Relaxed structures from a DFT study of Al(CH3)3F adsorbed on Al-terminated RuAl(100)

They can include metastable forms and reference structures, such as a clean host or a free molecule. Learned potentials proposed many of the starting structures, and made any amorphous part.

A slab (Al49C3FH9Ru36), relaxed in rev-vdW-DF2 with the first 48 atoms held:
98
Lattice="10.7907 0 0 -4.1503 9.9606 0 0 0 27.5" pbc="T T F"
Al 0 0 6
Al 4.15 0.83 6
Al 8.3 1.66 6
Al 1.66 2.49 6
Al 5.81 3.32 6
Al -0.83 4.15 6
Al 3.32 4.98 6
Al 7.471 5.81 6
Al 0.83 6.64 6
Al 4.98 7.471 6
Al -1.66 8.3 6
Al 2.49 9.131 6
Ru 2.075 0.415 7.496
Ru 6.225 1.245 7.496
Ru -0.415 2.075 7.496
Ru 3.735 2.905 7.496
Ru 7.886 3.735 7.496
Ru 1.245 4.565 7.496
Ru 5.395 5.395 7.496
Ru -1.245 6.225 7.496
Ru 2.905 7.056 7.496
Ru 7.055 7.886 7.496
Ru 0.415 8.716 7.496
Ru 4.565 9.546 7.496
Al 0 0 8.993
Al 4.15 0.83 8.993
Al 8.3 1.66 8.993
Al 1.66 2.49 8.993
Al 5.81 3.32 8.993
Al -0.83 4.15 8.993
Al 3.32 4.98 8.993
Al 7.471 5.81 8.993
Al 0.83 6.64 8.993
Al 4.98 7.471 8.993
Al -1.66 8.3 8.993
Al 2.49 9.131 8.993
Ru 2.075 0.415 10.489
Ru 6.225 1.245 10.489
Ru -0.415 2.075 10.489
Ru 3.735 2.905 10.489
Ru 7.886 3.735 10.489
Ru 1.245 4.565 10.489
Ru 5.395 5.395 10.489
Ru -1.245 6.225 10.489
Ru 2.905 7.056 10.489
Ru 7.055 7.886 10.489
Ru 0.415 8.716 10.489
Ru 4.565 9.546 10.489
Al 4.142 0.825 11.958
Al 8.306 1.659 11.969
Al 1.654 2.479 11.96
Al 5.818 3.334 11.963
Al -0.838 4.149 11.966
Al 3.331 4.987 11.958
Al 7.465 5.839 12.005
Al 0.824 6.641 11.96
Al 5.012 7.479 12.011
Al -1.696 8.292 12.003
Al 2.501 9.132 11.96
Al 6.643 9.93 12.005
Ru 2.066 0.405 13.527
Ru 6.219 1.255 13.502
Ru -0.413 2.07 13.528
Ru 3.736 2.903 13.483
Ru 7.885 3.739 13.53
Ru 1.25 4.559 13.493
Ru 5.403 5.409 13.532
Ru -1.251 6.228 13.528
Ru 2.905 7.054 13.507
Ru 0.418 8.719 13.499
Ru 4.573 9.54 13.534
Ru 7.043 7.882 13.778
Al 4.141 0.835 14.768
Al 8.293 1.65 14.778
Al 1.676 2.485 14.77
Al 5.797 3.333 14.777
Al -0.817 4.156 14.773
Al 3.324 4.971 14.756
Al 0.835 6.635 14.764
Al 2.484 9.139 14.756
Al -0.016 0.07 14.921
Al 7.485 5.739 14.92
Al -1.554 8.319 14.893
Al 4.868 7.45 14.963
Al 6.996 7.873 16.443
F -1.881 8.255 16.681
C 4.821 7.437 17.121
H 0.731 0.658 17.18
H 8.397 5.483 17.176
H 4.379 6.434 17.232
H 4.017 8.184 17.227
C 7.444 6.023 17.307
C 6.698 9.754 17.307
H 9.829 0.149 17.51
H 6.639 5.303 17.511
H 5.419 7.564 18.041
H 7.619 6.563 18.263
H -3.726 9.32 18.264

A slab (Al49C3FH9Ru36), relaxed in rev-vdW-DF2 with the first 48 atoms held:
98
Lattice="10.7907 0 0 -4.1503 9.9606 0 0 0 27.5" pbc="T T F"
Al 0 0 6
Al 4.15 0.83 6
Al 8.3 1.66 6
Al 1.66 2.49 6
Al 5.81 3.32 6
Al -0.83 4.15 6
Al 3.32 4.98 6
Al 7.471 5.81 6
Al 0.83 6.64 6
Al 4.98 7.471 6
Al -1.66 8.3 6
Al 2.49 9.131 6
Ru 2.075 0.415 7.496
Ru 6.225 1.245 7.496
Ru -0.415 2.075 7.496
Ru 3.735 2.905 7.496
Ru 7.886 3.735 7.496
Ru 1.245 4.565 7.496
Ru 5.395 5.395 7.496
Ru -1.245 6.225 7.496
Ru 2.905 7.056 7.496
Ru 7.055 7.886 7.496
Ru 0.415 8.716 7.496
Ru 4.565 9.546 7.496
Al 0 0 8.993
Al 4.15 0.83 8.993
Al 8.3 1.66 8.993
Al 1.66 2.49 8.993
Al 5.81 3.32 8.993
Al -0.83 4.15 8.993
Al 3.32 4.98 8.993
Al 7.471 5.81 8.993
Al 0.83 6.64 8.993
Al 4.98 7.471 8.993
Al -1.66 8.3 8.993
Al 2.49 9.131 8.993
Ru 2.075 0.415 10.489
Ru 6.225 1.245 10.489
Ru -0.415 2.075 10.489
Ru 3.735 2.905 10.489
Ru 7.886 3.735 10.489
Ru 1.245 4.565 10.489
Ru 5.395 5.395 10.489
Ru -1.245 6.225 10.489
Ru 2.905 7.056 10.489
Ru 7.055 7.886 10.489
Ru 0.415 8.716 10.489
Ru 4.565 9.546 10.489
Al -0.002 0.005 11.973
Al 4.158 0.835 11.972
Al 8.301 1.663 11.989
Al 1.655 2.489 11.974
Al 5.815 3.32 11.979
Al -0.836 4.144 11.978
Al 3.318 4.978 11.969
Al 7.47 5.799 11.972
Al 0.831 6.638 11.966
Al 4.98 7.475 11.97
Al -1.661 8.3 11.965
Al 2.492 9.138 11.972
Ru 2.082 0.411 13.524
Ru 6.239 1.255 13.546
Ru -0.427 2.077 13.547
Ru 3.737 2.907 13.533
Ru 1.239 4.566 13.53
Ru 5.389 5.397 13.527
Ru -1.242 6.223 13.521
Ru 2.903 7.056 13.521
Ru 7.057 7.884 13.522
Ru 0.414 8.713 13.519
Ru 4.564 9.557 13.539
Ru 7.887 3.717 13.562
Al 0.004 0.003 14.789
Al 4.165 0.832 14.79
Al 1.653 2.486 14.79
Al 5.808 3.33 14.832
Al -0.834 4.156 14.83
Al 3.316 4.98 14.796
Al 7.471 5.8 14.776
Al 0.828 6.64 14.795
Al 4.978 7.479 14.79
Al -1.659 8.293 14.794
Al 2.488 9.134 14.787
Al 8.304 1.651 14.951
F 8.309 1.617 16.764
H 5.691 2.751 17.123
H -0.494 3.658 17.136
H 6.17 4.479 17.31
H -1.601 5.071 17.3
C 6.21 3.483 17.787
C -1.258 4.141 17.79
Al 8.066 2.829 18.181
H 5.554 3.545 18.673
H -0.685 4.46 18.678
H 7.555 0.86 19.789
H 9.29 1.23 19.817
C 8.287 1.685 19.768
H 8.15 2.25 20.706

A slab (Al49C3FH9Ru36), relaxed in rev-vdW-DF2 with the first 48 atoms held:
98
Lattice="10.7907 0 0 -4.1503 9.9606 0 0 0 27.5" pbc="T T F"
Al 0 0 6
Al 4.15 0.83 6
Al 8.3 1.66 6
Al 1.66 2.49 6
Al 5.81 3.32 6
Al -0.83 4.15 6
Al 3.32 4.98 6
Al 7.471 5.81 6
Al 0.83 6.64 6
Al 4.98 7.471 6
Al -1.66 8.3 6
Al 2.49 9.131 6
Ru 2.075 0.415 7.496
Ru 6.225 1.245 7.496
Ru -0.415 2.075 7.496
Ru 3.735 2.905 7.496
Ru 7.886 3.735 7.496
Ru 1.245 4.565 7.496
Ru 5.395 5.395 7.496
Ru -1.245 6.225 7.496
Ru 2.905 7.056 7.496
Ru 7.055 7.886 7.496
Ru 0.415 8.716 7.496
Ru 4.565 9.546 7.496
Al 0 0 8.993
Al 4.15 0.83 8.993
Al 8.3 1.66 8.993
Al 1.66 2.49 8.993
Al 5.81 3.32 8.993
Al -0.83 4.15 8.993
Al 3.32 4.98 8.993
Al 7.471 5.81 8.993
Al 0.83 6.64 8.993
Al 4.98 7.471 8.993
Al -1.66 8.3 8.993
Al 2.49 9.131 8.993
Ru 2.075 0.415 10.489
Ru 6.225 1.245 10.489
Ru -0.415 2.075 10.489
Ru 3.735 2.905 10.489
Ru 7.886 3.735 10.489
Ru 1.245 4.565 10.489
Ru 5.395 5.395 10.489
Ru -1.245 6.225 10.489
Ru 2.905 7.056 10.489
Ru 7.055 7.886 10.489
Ru 0.415 8.716 10.489
Ru 4.565 9.546 10.489
Al 0.006 0.012 11.96
Al 4.145 0.832 11.969
Al 8.309 1.665 11.958
Al 1.658 2.521 12.005
Al 5.8 3.319 11.96
Al -0.794 4.159 12.003
Al 3.288 4.972 12.011
Al 7.477 5.81 11.96
Al 0.836 6.611 12.005
Al 4.97 7.464 11.958
Al -1.653 8.302 11.966
Al 2.483 9.117 11.963
Ru 2.073 0.42 13.528
Ru 6.232 1.235 13.502
Ru -0.406 2.085 13.527
Ru 3.728 2.911 13.534
Ru 7.883 3.732 13.498
Ru 5.395 5.397 13.506
Ru -1.239 6.223 13.528
Ru 2.897 7.042 13.532
Ru 7.051 7.892 13.493
Ru 0.415 8.712 13.53
Ru 4.564 9.547 13.483
Ru 1.258 4.569 13.779
Al 10.775 0.005 14.77
Al 4.157 0.84 14.778
Al 8.31 1.655 14.768
Al 5.817 3.312 14.756
Al 7.465 5.816 14.764
Al 4.977 7.48 14.756
Al -1.673 8.294 14.773
Al 2.504 9.118 14.777
Al 1.677 2.42 14.919
Al -0.937 4.131 14.893
Al 0.816 6.712 14.919
Al 3.434 5.001 14.966
Al 1.302 4.577 16.445
F -0.613 4.195 16.681
C 3.488 5.016 17.118
H 0.935 1.834 17.18
H 4.291 4.27 17.23
H 3.929 6.02 17.233
H -0.095 6.965 17.179
C 1.603 2.702 17.313
C 0.858 6.424 17.312
H 2.624 2.35 17.514
H 1.663 7.144 17.513
H 2.884 4.888 18.035
H 1.234 3.128 18.271
H 0.683 5.888 18.27
